Relaxed structures from a DFT study of Sc on Al's site at the coherent twin boundary on (111) in Al3Sc (Pm-3m); a mirror twin

They can include metastable forms, forms that only their symmetry keeps from distorting, and reference structures, such as a clean host or a free molecule. Many lattices were held, and may come from another functional. Learned potentials proposed many of the starting structures, and made any amorphous part.

A periodic cell with the fault and a point defect at one site (125 Al and 43 Sc atoms), relaxed in r2SCAN:
168
Lattice="8.668 -5.0045 0 0 10.0089 0 0 0 32.944" pbc="T T T"
Sc 5.775 -3.331 1.213
Al 8.664 -3.337 1.219
Al 1.443 -0.834 1.219
Al 4.333 -0.83 1.219
Al 7.222 -0.833 1.219
Sc 2.883 1.669 1.213
Al 5.777 1.666 1.213
Al 1.443 4.172 1.215
Al 4.33 4.173 1.211
Al 7.225 4.173 1.213
Sc 0.002 6.671 1.207
Al 2.887 6.673 1.215
Al 7.239 2.493 3.545
Al 4.337 -2.502 3.581
Al 7.221 -2.499 3.574
Al 2.885 0 3.574
Sc 5.778 0.006 3.588
Al 1.445 2.5 3.581
Al 4.322 2.5 3.558
Al 0.003 5.004 3.574
Sc 2.887 5.006 3.57
Al 5.775 5.016 3.558
Sc 8.662 5.002 3.588
Al 1.447 7.505 3.574
Sc 5.825 3.31 5.846
Al 5.782 -1.665 5.923
Al 1.443 0.83 5.923
Al 4.337 0.85 5.94
Al 7.249 0.824 5.931
Al 2.896 3.326 5.934
Al 1.471 5.823 5.938
Al 4.346 5.838 5.934
Al 7.211 5.828 5.94
Al 0.022 8.324 5.931
Sc 2.895 -1.656 5.951
Sc 8.661 -1.679 5.951
Sc 5.812 -3.258 8.291
Al 4.422 -0.787 8.291
Al 7.169 -0.777 8.291
Al 0.003 1.569 8.291
Sc 2.838 1.6 8.291
Al 5.811 1.575 8.291
Sc 4.435 4.112 8.291
Al 1.562 4.183 8.291
Al 7.32 4.189 8.291
Sc 0.051 6.643 8.291
Al 2.937 6.565 8.291
Al 1.368 9.194 8.291
Sc 2.895 -1.656 10.63
Sc 8.661 -1.679 10.63
Al 4.337 0.85 10.642
Al 2.896 3.326 10.648
Al 1.471 5.823 10.644
Al 4.346 5.838 10.648
Al 7.211 5.828 10.642
Al 5.782 -1.665 10.659
Al 1.443 0.83 10.659
Al 7.249 0.824 10.651
Sc 5.825 3.31 10.736
Al 0.022 8.324 10.651
Al 4.337 -2.502 13.001
Al 7.221 -2.499 13.008
Al 2.885 0 13.008
Sc 5.778 0.006 12.994
Al 1.445 2.5 13.001
Al 4.322 2.5 13.024
Al 7.239 2.493 13.037
Al 0.003 5.004 13.008
Sc 2.887 5.006 13.012
Al 5.775 5.016 13.024
Sc 8.662 5.002 12.994
Al 1.447 7.505 13.008
Sc 5.775 -3.331 15.369
Al 8.664 -3.337 15.363
Al 1.443 -0.834 15.363
Al 4.333 -0.83 15.363
Al 7.222 -0.833 15.363
Sc 2.883 1.669 15.369
Al 5.777 1.666 15.369
Al 1.443 4.172 15.367
Al 4.33 4.173 15.37
Al 7.225 4.173 15.369
Sc 0.002 6.671 15.375
Al 2.887 6.673 15.367
Al 7.219 -4.169 17.722
Sc 2.885 -1.665 17.72
Al 5.774 -1.664 17.72
Sc 8.663 -1.666 17.72
Al 1.439 0.836 17.72
Al 4.331 0.837 17.722
Al 7.218 0.837 17.723
Al 2.885 3.341 17.722
Sc 5.774 3.339 17.722
Al 8.663 3.34 17.723
Al 1.441 5.841 17.724
Al 4.328 5.841 17.722
Sc 8.661 -5 20.084
Al 4.326 -2.498 20.077
Al 7.218 -2.498 20.077
Al 2.883 0.003 20.077
Sc 5.771 0.004 20.084
Al 8.661 0.002 20.078
Al 1.437 2.507 20.077
Al 4.329 2.507 20.078
Al 7.215 2.507 20.079
Sc 2.883 5.008 20.085
Al 5.772 5.007 20.078
Al 1.439 7.512 20.078
Sc 5.77 -3.332 22.443
Al 8.659 -3.33 22.424
Al 1.437 -0.83 22.424
Al 4.324 -0.83 22.424
Al 7.216 -0.83 22.424
Sc 2.881 1.673 22.443
Al 5.771 1.674 22.424
Sc 8.659 1.673 22.443
Al 1.435 4.174 22.424
Al 4.327 4.175 22.424
Al 7.214 4.174 22.424
Al 2.881 6.679 22.424
Al 7.29 -4.209 24.763
Sc 2.88 -1.663 24.763
Sc 8.659 -1.663 24.763
Al 5.77 -1.577 24.763
Al 1.362 0.796 24.763
Al 4.401 0.796 24.763
Al 7.14 0.796 24.763
Sc 5.769 3.342 24.763
Al 2.88 3.428 24.763
Al 8.659 3.428 24.763
Al 1.511 5.8 24.763
Al 4.25 5.801 24.763
Sc 5.77 -3.332 27.083
Al 8.659 -3.33 27.102
Al 1.437 -0.83 27.102
Al 4.324 -0.83 27.102
Al 7.216 -0.83 27.102
Sc 2.881 1.673 27.083
Al 5.771 1.674 27.102
Sc 8.659 1.673 27.082
Al 1.435 4.174 27.102
Al 4.327 4.175 27.102
Al 7.214 4.174 27.102
Al 2.881 6.679 27.102
Sc 8.661 -5 29.442
Al 4.326 -2.498 29.449
Al 7.218 -2.498 29.449
Al 2.883 0.003 29.449
Sc 5.771 0.004 29.442
Al 8.661 0.002 29.448
Al 1.437 2.507 29.449
Al 4.329 2.507 29.447
Al 7.215 2.507 29.447
Sc 2.883 5.008 29.441
Al 5.772 5.007 29.447
Al 1.439 7.512 29.448
Al 7.219 -4.169 31.804
Sc 2.885 -1.665 31.806
Al 5.774 -1.664 31.806
Sc 8.663 -1.666 31.806
Al 1.439 0.836 31.806
Al 4.331 0.837 31.804
Al 7.218 0.837 31.803
Al 2.885 3.341 31.803
Sc 5.774 3.339 31.804
Al 8.663 3.34 31.803
Al 1.441 5.841 31.802
Al 4.328 5.841 31.803

A periodic cell with the fault and a point defect at one site (125 Al and 43 Sc atoms), relaxed in r2SCAN:
168
Lattice="8.668 -5.0045 0 0 10.0089 0 0 0 32.944" pbc="T T T"
Sc 5.78 -3.337 1.215
Al 1.448 -0.834 1.206
Al 4.332 -0.835 1.221
Al 7.221 -0.832 1.214
Al 0.002 1.671 1.206
Sc 2.891 1.669 1.206
Al 5.776 1.664 1.217
Al 1.443 4.169 1.221
Al 4.329 4.17 1.217
Al 7.211 4.163 1.202
Sc 0 6.674 1.215
Al 2.89 6.67 1.214
Sc 8.622 4.978 3.522
Al 7.229 -2.508 3.583
Al 2.884 -0.012 3.573
Sc 5.785 -0.01 3.588
Al 8.666 0.005 3.572
Al 1.432 2.504 3.573
Al 4.316 2.492 3.591
Al 7.209 2.491 3.58
Sc 2.884 5.015 3.588
Al 5.762 4.998 3.58
Al 1.442 7.515 3.583
Al 4.337 7.502 3.572
Al 5.777 -1.67 5.946
Al 7.214 0.849 5.944
Al 8.666 3.311 5.93
Al 1.442 5.838 5.946
Al 4.343 5.823 5.944
Al 7.201 5.849 5.93
Sc 8.63 -1.604 5.961
Sc 1.427 0.824 5.963
Al 4.341 0.827 5.954
Al 2.887 3.346 5.954
Sc 5.777 3.335 5.961
Sc 2.926 8.275 5.961
Sc 5.767 -3.327 8.303
Al 1.401 -0.8 8.323
Al 4.394 -0.786 8.303
Al 7.144 -0.794 8.313
Al 0.008 1.613 8.323
Al 5.791 1.591 8.3
Al 1.516 4.198 8.303
Al 4.273 4.219 8.3
Al 7.316 4.224 8.28
Al 2.884 6.584 8.313
Sc 0.002 6.657 8.303
Sc 2.931 1.692 8.351
Al 7.237 -4.171 10.635
Al 7.23 0.838 10.649
Sc 5.783 3.339 10.636
Al 4.341 5.842 10.649
Al 0.007 8.353 10.635
Sc 2.898 -1.671 10.651
Al 5.782 -1.671 10.653
Al 1.449 0.836 10.673
Al 4.34 0.834 10.662
Sc 0.002 3.345 10.651
Al 2.893 3.342 10.662
Al 1.444 5.843 10.653
Al 4.337 -2.502 13.008
Al 7.225 -2.503 13.004
Al 2.89 0.004 13.011
Sc 5.782 0.001 12.996
Al 1.448 2.501 13.011
Al 4.337 2.504 13.009
Al 7.224 2.504 13.005
Al 0.002 5.007 13.008
Sc 2.892 5.007 12.996
Al 5.781 5.004 13.005
Sc 8.666 5.003 12.999
Al 1.445 7.509 13.004
Sc 5.782 -3.335 15.363
Al 1.446 -0.832 15.363
Al 4.337 -0.832 15.362
Al 7.224 -0.832 15.362
Al 0.002 1.668 15.363
Sc 2.891 1.669 15.367
Al 5.78 1.669 15.359
Al 1.447 4.172 15.362
Al 4.336 4.171 15.359
Al 7.226 4.172 15.363
Sc 0.002 6.675 15.363
Al 2.891 6.672 15.362
Al 7.225 -4.171 17.717
Sc 2.891 -1.668 17.716
Al 5.78 -1.667 17.716
Al 1.444 0.834 17.717
Al 4.335 0.834 17.717
Al 7.224 0.834 17.715
Sc 0.001 3.337 17.716
Al 2.89 3.337 17.717
Sc 5.779 3.337 17.715
Al 1.446 5.839 17.716
Al 4.334 5.839 17.715
Al 0.001 8.343 17.717
Al 4.333 -2.501 20.073
Al 7.225 -2.501 20.073
Sc 0 0 20.079
Al 2.889 -0.002 20.073
Sc 5.779 0 20.079
Al 1.443 2.503 20.073
Al 4.336 2.503 20.074
Al 7.222 2.504 20.073
Al 0.001 5.003 20.073
Sc 2.89 5.005 20.079
Al 5.779 5.003 20.073
Al 1.446 7.508 20.073
Sc 5.778 -3.336 22.438
Al 1.446 -0.835 22.419
Al 4.332 -0.835 22.419
Al 7.224 -0.835 22.419
Al 0 1.669 22.419
Sc 2.889 1.668 22.439
Al 5.779 1.67 22.419
Al 1.443 4.169 22.419
Al 4.335 4.17 22.419
Al 7.222 4.17 22.419
Sc 0 6.672 22.438
Al 2.889 6.674 22.419
Al 7.298 -4.214 24.758
Sc 2.889 -1.668 24.759
Al 5.779 -1.582 24.758
Al 1.369 0.79 24.759
Al 4.409 0.79 24.759
Al 7.148 0.79 24.758
Sc -0.001 3.336 24.759
Sc 5.778 3.336 24.759
Al 2.889 3.423 24.759
Al 1.52 5.796 24.758
Al 4.258 5.795 24.758
Al -0.001 8.427 24.758
Al 1.445 -0.835 27.098
Al 4.332 -0.835 27.099
Al 7.224 -0.836 27.099
Al 0 1.668 27.098
Sc 2.889 1.668 27.078
Al 5.778 1.669 27.098
Sc 8.667 1.668 27.079
Al 1.443 4.169 27.099
Al 4.335 4.17 27.098
Al 7.222 4.17 27.098
Al 2.888 6.674 27.099
Sc 5.778 6.672 27.079
Al 7.223 -2.502 29.445
Al 2.888 -0.002 29.445
Sc 5.777 -0.001 29.437
Al 8.666 -0.002 29.446
Al 1.443 2.502 29.445
Al 4.334 2.502 29.445
Al 7.222 2.502 29.445
Sc 2.888 5.004 29.437
Al 5.778 5.003 29.445
Sc 8.667 5.004 29.437
Al 1.445 7.507 29.445
Al 4.332 7.506 29.446
Sc 2.891 -1.669 31.803
Al 5.779 -1.669 31.802
Al 1.444 0.834 31.799
Al 4.335 0.832 31.801
Al 7.22 0.832 31.802
Sc 0 3.338 31.803
Al 2.888 3.338 31.801
Sc 5.775 3.334 31.803
Al 8.666 3.335 31.8
Al 1.444 5.839 31.802
Al 4.331 5.837 31.802
Al 7.221 5.837 31.8

A periodic cell with the fault and a point defect at one site (125 Al and 43 Sc atoms), relaxed in r2SCAN:
168
Lattice="8.668 -5.0045 0 0 10.0089 0 0 0 32.944" pbc="T T T"
Sc 5.777 -3.322 1.219
Al 8.653 -3.342 1.225
Al 4.338 -0.821 1.229
Al 7.228 -0.835 1.216
Sc 2.847 1.644 1.159
Al 5.779 1.655 1.215
Al 1.458 4.167 1.229
Al 4.323 4.178 1.215
Al 7.209 4.162 1.235
Sc 0.011 6.665 1.219
Al 2.891 6.677 1.216
Al 1.432 9.165 1.225
Al 4.335 -2.503 3.596
Al 7.232 -2.519 3.595
Sc 5.818 -0.066 3.605
Sc 0.001 0.001 3.601
Al 2.891 -0.019 3.586
Al 1.429 2.513 3.586
Sc 4.331 2.501 3.595
Al 7.237 2.493 3.606
Al 0 5.006 3.596
Al 5.778 5.021 3.606
Sc 2.852 5.072 3.605
Al 1.434 7.523 3.595
Al 1.46 0.843 5.948
Al 7.234 -4.159 5.956
Al 5.779 -1.675 5.968
Sc 8.656 -1.659 5.979
Al 4.345 0.826 5.968
Al 7.213 0.839 5.955
Al 2.888 3.35 5.968
Sc 5.82 3.36 6.046
Al 1.439 5.842 5.968
Al 4.333 5.827 5.955
Al 0.015 8.344 5.956
Sc 2.891 8.326 5.979
Al 1.373 -0.791 8.306
Al 4.409 -0.795 8.304
Al 7.148 -0.796 8.31
Al 0.001 1.585 8.306
Al 5.774 1.575 8.316
Sc 2.885 1.666 8.318
Sc 8.661 1.669 8.304
Al 1.516 4.216 8.304
Al 4.251 4.213 8.316
Al 7.31 4.221 8.318
Al 2.885 6.588 8.31
Sc 5.776 6.666 8.304
Sc 2.888 -1.667 10.632
Al 5.78 -1.674 10.648
Al 7.224 0.832 10.647
Sc 0.001 3.334 10.632
Sc 5.776 3.335 10.63
Al 8.667 3.335 10.648
Al 1.44 5.842 10.648
Al 4.333 5.841 10.647
Al 7.222 5.838 10.648
Al 1.444 0.834 10.655
Al 4.332 0.832 10.651
Al 2.887 3.335 10.651
Al 7.219 -2.504 12.997
Al 2.887 0 12.999
Sc 5.778 -0.001 12.99
Al 8.666 0.002 12.997
Al 1.444 2.5 12.999
Al 4.332 2.501 12.999
Al 7.223 2.502 12.997
Sc 2.888 5.004 12.99
Al 5.778 5.004 12.997
Sc 8.666 5.003 12.994
Al 1.441 7.504 12.997
Al 4.334 7.504 12.997
Al 8.667 -3.338 15.356
Al 4.334 -0.835 15.355
Al 7.221 -0.834 15.354
Sc 2.887 1.667 15.357
Al 5.777 1.668 15.353
Sc 8.667 1.668 15.358
Al 1.444 4.171 15.355
Al 4.333 4.169 15.353
Al 7.223 4.17 15.355
Al 2.888 6.671 15.354
Sc 5.778 6.672 15.358
Al 1.443 9.175 15.356
Al 7.224 -4.172 17.712
Al 5.778 -1.667 17.712
Sc 8.667 -1.668 17.709
Al 1.442 0.833 17.711
Al 4.334 0.833 17.711
Al 7.222 0.833 17.712
Al 2.888 3.337 17.711
Sc 5.778 3.336 17.709
Al 1.445 5.837 17.712
Al 4.333 5.838 17.712
Al -0.001 8.342 17.712
Sc 2.889 8.34 17.709
Al 4.333 -2.501 20.068
Al 7.225 -2.502 20.068
Sc 0 0 20.075
Al 2.889 -0.002 20.068
Sc 5.779 0 20.075
Al 1.443 2.503 20.068
Al 4.335 2.503 20.068
Al 7.222 2.503 20.068
Al 0 5.003 20.068
Sc 2.889 5.004 20.075
Al 5.778 5.003 20.068
Al 1.446 7.508 20.068
Sc 5.78 -3.336 22.434
Al 1.446 -0.834 22.415
Al 4.333 -0.835 22.415
Al 7.225 -0.835 22.415
Al 0.001 1.67 22.415
Sc 2.89 1.668 22.433
Al 5.779 1.67 22.415
Al 1.444 4.17 22.415
Al 4.336 4.17 22.415
Al 7.223 4.17 22.415
Sc 0.001 6.673 22.434
Al 2.89 6.674 22.415
Al 7.3 -4.213 24.755
Sc 2.89 -1.668 24.755
Al 5.779 -1.58 24.756
Al 1.371 0.792 24.754
Al 4.409 0.792 24.755
Al 7.149 0.791 24.756
Sc 0.001 3.337 24.755
Sc 5.78 3.337 24.754
Al 2.89 3.423 24.755
Al 1.521 5.795 24.756
Al 4.26 5.795 24.756
Al 0.001 8.429 24.755
Sc 5.779 -3.336 27.073
Al 1.448 -0.834 27.095
Al 4.333 -0.834 27.095
Al 7.225 -0.835 27.096
Al 0.002 1.671 27.095
Sc 2.89 1.669 27.076
Al 5.78 1.67 27.095
Al 1.444 4.17 27.095
Al 4.336 4.17 27.095
Al 7.224 4.171 27.094
Sc 0.001 6.673 27.073
Al 2.889 6.675 27.096
Al 4.333 -2.498 29.443
Al 7.225 -2.502 29.444
Sc -0.001 0 29.432
Al 2.889 -0.003 29.442
Sc 5.783 0.001 29.435
Al 1.442 2.504 29.442
Al 4.339 2.505 29.44
Al 7.224 2.503 29.442
Al 0.003 5.002 29.443
Sc 2.892 5.008 29.435
Al 5.78 5.005 29.442
Al 1.446 7.508 29.444
Al 7.224 -4.169 31.803
Sc 2.893 -1.665 31.808
Al 5.784 -1.666 31.8
Al 1.433 0.827 31.786
Al 4.343 0.835 31.792
Al 7.223 0.833 31.807
Sc 0.005 3.338 31.808
Al 2.894 3.344 31.792
Sc 5.784 3.34 31.796
Al 1.449 5.842 31.8
Al 4.333 5.839 31.807
Al 0.001 8.341 31.803

A periodic cell with the fault and a point defect at one site (125 Al and 43 Sc atoms, net moment 0.3 μB), relaxed in r2SCAN:
168
Lattice="8.668 -5.0045 0 0 10.0089 0 0 0 32.944" pbc="T T T"
Sc 5.744 -3.268 1.23
Al 1.465 -0.842 1.242
Al 4.329 -0.814 1.233
Al 7.225 -0.831 1.233
Al 0.004 1.69 1.242
Sc 2.894 1.671 1.23
Al 5.784 1.65 1.223
Al 1.46 4.156 1.233
Al 4.321 4.184 1.223
Sc 7.228 4.173 1.234
Sc 0.042 6.609 1.23
Al 2.893 6.673 1.233
Al 4.333 -2.499 3.613
Al 7.223 -2.513 3.601
Al 2.907 0.009 3.606
Sc 5.783 -0.012 3.615
Al 1.461 2.513 3.606
Al 4.352 2.513 3.593
Al 7.24 2.496 3.616
Al 0.002 5.002 3.613
Sc 2.882 5.014 3.615
Al 5.781 5.022 3.616
Al 1.435 7.512 3.601
Sc 0.046 0.027 3.675
Al 5.775 -1.67 5.964
Sc 8.665 -1.672 5.975
Al 1.457 0.841 5.98
Al 4.335 0.835 5.963
Al 7.226 0.836 5.959
Al 2.891 3.337 5.963
Sc 5.776 3.335 5.988
Al 8.665 3.33 5.971
Al 1.441 5.837 5.964
Al 4.337 5.84 5.959
Al 7.217 5.839 5.971
Sc 2.884 8.34 5.975
Al 1.372 -0.792 8.309
Al 4.405 -0.794 8.306
Al 7.149 -0.795 8.305
Al 0 1.584 8.309
Al 5.777 1.579 8.306
Sc 2.89 1.668 8.311
Sc 8.665 1.666 8.305
Al 1.516 4.212 8.306
Al 4.256 4.213 8.306
Al 7.296 4.212 8.309
Al 2.886 6.589 8.305
Sc 5.775 6.671 8.305
Al 5.775 -1.67 10.646
Sc 8.665 -1.671 10.632
Al 4.331 0.833 10.649
Al 7.221 0.832 10.648
Al 2.886 3.334 10.649
Sc 5.775 3.334 10.627
Al 8.664 3.334 10.649
Al 1.442 5.836 10.646
Al 4.331 5.838 10.648
Al 7.219 5.837 10.649
Sc 2.885 8.34 10.632
Al 1.444 0.834 10.651
Al 7.218 -2.506 12.996
Al 2.885 0 12.996
Sc 5.775 -0.003 12.989
Al 8.664 0 12.995
Al 1.443 2.499 12.996
Al 4.329 2.499 12.995
Al 7.22 2.499 12.995
Sc 2.885 5.003 12.989
Al 5.774 5.003 12.995
Sc 8.664 5.002 12.989
Al 1.438 7.504 12.996
Al 4.332 7.503 12.995
Al 8.664 -3.34 15.352
Al 4.331 -0.835 15.353
Al 7.219 -0.836 15.352
Sc 2.885 1.666 15.355
Al 5.775 1.664 15.353
Sc 8.664 1.665 15.355
Al 1.442 4.169 15.353
Al 4.329 4.169 15.353
Al 7.221 4.169 15.352
Al 2.885 6.67 15.352
Sc 5.774 6.67 15.355
Al 1.439 9.173 15.352
Al 5.775 -1.669 17.709
Sc 8.665 -1.67 17.706
Al 1.441 0.832 17.709
Al 4.332 0.831 17.709
Al 7.219 0.831 17.709
Al 2.886 3.336 17.709
Sc 5.775 3.334 17.706
Al 8.665 3.335 17.709
Al 1.442 5.836 17.709
Al 4.329 5.836 17.709
Al 7.221 5.836 17.709
Sc 2.886 8.339 17.706
Al 7.223 -2.503 20.065
Al 2.888 -0.003 20.065
Sc 5.777 -0.002 20.072
Al 8.666 -0.003 20.065
Al 1.441 2.502 20.065
Al 4.334 2.502 20.066
Al 7.22 2.502 20.065
Sc 2.887 5.003 20.072
Al 5.776 5.001 20.065
Sc 8.666 5.003 20.071
Al 1.444 7.506 20.065
Al 4.331 7.506 20.065
Sc 5.778 -3.336 22.432
Al 1.446 -0.835 22.411
Al 4.332 -0.835 22.412
Al 7.225 -0.835 22.411
Al 0 1.67 22.411
Sc 2.889 1.668 22.43
Al 5.778 1.67 22.412
Al 1.443 4.169 22.412
Al 4.335 4.169 22.412
Al 7.221 4.169 22.412
Sc 0 6.672 22.432
Al 2.889 6.674 22.411
Sc 2.89 -1.667 24.75
Sc 0.001 3.336 24.75
Al 7.3 -4.212 24.752
Al 5.779 -1.581 24.753
Al 1.372 0.792 24.75
Al 4.41 0.792 24.751
Al 7.15 0.791 24.752
Sc 5.781 3.338 24.751
Al 2.891 3.423 24.751
Al 1.52 5.795 24.753
Al 4.26 5.796 24.752
Al 0.003 8.428 24.752
Sc 5.783 -3.331 27.072
Al 1.45 -0.833 27.092
Al 4.334 -0.834 27.092
Al 7.228 -0.832 27.092
Al 0.003 1.672 27.092
Sc 2.891 1.669 27.07
Al 5.781 1.668 27.089
Al 1.445 4.171 27.092
Al 4.335 4.172 27.089
Al 7.228 4.173 27.088
Sc 0.007 6.674 27.072
Al 2.893 6.675 27.092
Al 4.337 -2.496 29.438
Al 7.227 -2.5 29.445
Sc 0.009 0.005 29.428
Al 2.892 -0.001 29.441
Sc 5.784 0.005 29.437
Al 1.445 2.505 29.441
Al 4.327 2.498 29.426
Al 7.233 2.504 29.431
Al 0.007 5.004 29.438
Sc 2.896 5.007 29.437
Al 5.786 5.012 29.431
Al 1.448 7.509 29.445
Sc 5.741 3.315 31.745
Al 7.213 -4.161 31.796
Sc 2.903 -1.675 31.805
Al 5.783 -1.659 31.797
Al 1.432 0.827 31.819
Al 4.327 0.826 31.805
Al 7.228 0.847 31.809
Al 2.879 3.334 31.805
Sc 0.001 3.352 31.805
Al 1.454 5.837 31.797
Al 4.348 5.836 31.809
Al 0.003 8.328 31.796
